Relaxed surfaces of Y4OSb3 (P4/nmm)

Miller indices refer to the conventional cell with roughly a = 4.4 Å, c = 21.2 Å. A slab's termination, or an adsorbate's site, needn't be the most stable one. Unless it was free, the lattice is the bulk crystal's, which may come from another functional.

A (001) slab (2 O, 6 Sb and 8 Y atoms), relaxed in r2SCAN with the first 8 atoms held:
16
Lattice="4.424 0 0 0 4.424 0 0 0 33.4591" pbc="T T F"
O 1.106 1.106 12.966
Y 3.318 1.106 13.643
Y 1.106 3.318 13.643
O 3.318 3.318 14.32
Sb 1.106 1.106 16.309
Y 3.318 3.318 16.641
Y 1.106 1.106 19.62
Sb 3.318 3.318 19.636
Sb 1.106 1.106 7.536
Y 3.318 3.318 7.896
Y 1.106 1.106 10.626
Sb 3.318 3.318 11.012
Sb 1.106 1.106 22.661
Y 3.318 3.318 22.758
Y 1.106 1.106 25.662
Sb 3.318 3.318 25.908

A (001) slab (2 O, 6 Sb and 8 Y atoms), relaxed in r2SCAN:
16
Lattice="4.424 0 0 0 4.424 0 0 0 33.4811" pbc="T T F"
Sb 3.318 3.318 7.579
Y 1.106 1.106 7.778
Y 3.318 3.318 10.736
Sb 1.106 1.106 10.768
Y 1.106 1.106 13.759
Sb 3.318 3.318 14.059
O 1.106 1.106 16.077
Y 3.318 1.106 16.741
Y 1.106 3.318 16.741
O 3.318 3.318 17.404
Sb 1.106 1.106 19.422
Y 3.318 3.318 19.722
Y 1.106 1.106 22.745
Sb 3.318 3.318 22.713
Y 3.318 3.318 25.703
Sb 1.106 1.106 25.902

A (110) slab (8 O, 24 Sb and 32 Y atoms), relaxed in r2SCAN:
64
Lattice="6.2565 0 0 0 21.1952 0 0 0 27.8129" pbc="T T F"
Y 4.692 0 7.902
Sb 6.253 2.666 9.045
Sb 3.131 18.529 9.045
Sb 3.131 6.033 9.103
Sb 0.003 9.03 9.122
Sb 3.126 12.166 9.122
Sb 6.254 15.162 9.103
O 3.249 0.83 9.229
O 6.135 20.365 9.229
Y 0.001 6.001 9.424
Y 3.131 9.108 9.423
Y 6.253 12.087 9.423
Y 3.127 15.194 9.424
Y 3.138 3.073 9.455
Y 6.247 18.123 9.455
Y 1.564 0 10.425
Y 4.692 0 10.887
O 0.064 0.652 12.272
Y 0.04 2.961 12.281
Y 3.147 5.973 12.314
Y 0.005 9.084 12.313
Y 3.123 12.111 12.313
Y 6.238 15.222 12.314
Y 3.089 18.234 12.281
O 3.064 20.543 12.272
Sb 3.177 2.669 12.422
Sb 0.018 5.984 12.411
Sb 3.134 9.033 12.412
Sb 6.251 12.162 12.412
Sb 3.11 15.211 12.411
Sb 6.208 18.526 12.422
Y 1.564 0 13.82
Y 4.692 0 13.993
Sb 0.049 2.669 15.391
Sb 3.146 5.984 15.402
Sb 0.006 9.033 15.401
Sb 3.122 12.162 15.401
Sb 6.238 15.211 15.402
Sb 3.079 18.526 15.391
O 3.192 0.652 15.541
Y 3.168 2.961 15.532
Y 0.018 5.973 15.499
Y 3.133 9.084 15.5
Y 6.251 12.111 15.5
Y 3.11 15.222 15.499
Y 6.217 18.234 15.532
O 6.193 20.543 15.541
Y 1.564 0 16.926
Y 4.692 0 17.388
Y 0.009 3.073 18.358
Y 3.129 6.001 18.389
Y 0.003 9.108 18.39
Y 3.125 12.087 18.39
Y 6.256 15.194 18.389
Y 3.119 18.123 18.358
O 0.121 0.83 18.584
O 3.007 20.365 18.584
Sb 0.003 6.033 18.71
Sb 3.131 9.03 18.691
Sb 6.254 12.166 18.691
Sb 3.126 15.162 18.71
Sb 3.125 2.666 18.768
Sb 0.003 18.529 18.768
Y 1.564 0 19.911

A (111) slab (8 O, 24 Sb and 32 Y atoms), relaxed in r2SCAN:
64
Lattice="6.2565 0 0 3.1282 21.4248 0 0 0 27.4811" pbc="T T F"
O 6.256 0.501 7.853
Sb 3.128 2.348 7.97
Y 6.256 2.678 8.136
Sb 6.256 5.695 8.376
Y 3.128 5.623 8.682
Sb 3.128 8.691 8.803
Y 4.691 21.131 9.036
Y 7.822 21.131 9.036
Y 6.256 8.715 9.097
Sb 6.256 11.809 9.213
Y 3.128 11.707 9.496
Sb 3.128 14.84 9.609
Y 6.256 14.779 9.907
Sb 6.256 18.225 9.915
Y 3.128 17.771 10.316
O 3.128 20.114 10.44
O 3.128 0.023 10.761
Sb 6.256 1.954 11.132
Y 3.128 2.277 11.147
Y 6.256 5.218 11.534
Sb 3.128 5.241 11.652
Y 3.128 8.315 11.963
Sb 6.256 8.238 12.054
Y 4.69 20.517 12.169
Y 7.823 20.517 12.169
Y 6.256 11.309 12.363
Sb 3.128 11.352 12.466
Y 3.128 14.408 12.773
Sb 6.256 14.373 12.873
Y 6.256 17.377 13.199
Sb 3.128 17.66 13.315
O 6.256 19.646 13.626
O 3.128 20.92 13.855
Sb 3.128 1.481 14.166
Y 6.256 1.764 14.282
Sb 6.256 4.768 14.608
Y 3.128 4.733 14.708
Sb 3.128 7.789 15.015
Y 6.256 7.832 15.118
Y 4.695 20.049 15.312
Y 7.818 20.049 15.312
Sb 6.256 10.903 15.427
Y 3.128 10.826 15.518
Sb 3.128 13.9 15.83
Y 6.256 13.923 15.947
Y 3.128 16.864 16.334
Sb 6.256 17.187 16.349
O 3.128 19.118 16.72
O 6.256 20.452 17.041
Y 3.128 1.37 17.165
Sb 6.256 0.916 17.567
Y 6.256 4.362 17.574
Sb 3.128 4.301 17.872
Y 3.128 7.434 17.985
Sb 6.256 7.332 18.268
Y 6.256 10.426 18.384
Y 4.694 19.434 18.445
Y 7.819 19.434 18.445
Sb 3.128 10.45 18.679
Y 3.128 13.518 18.799
Sb 6.256 13.446 19.105
Y 6.256 16.463 19.345
Sb 3.128 16.793 19.511
O 6.256 18.64 19.628
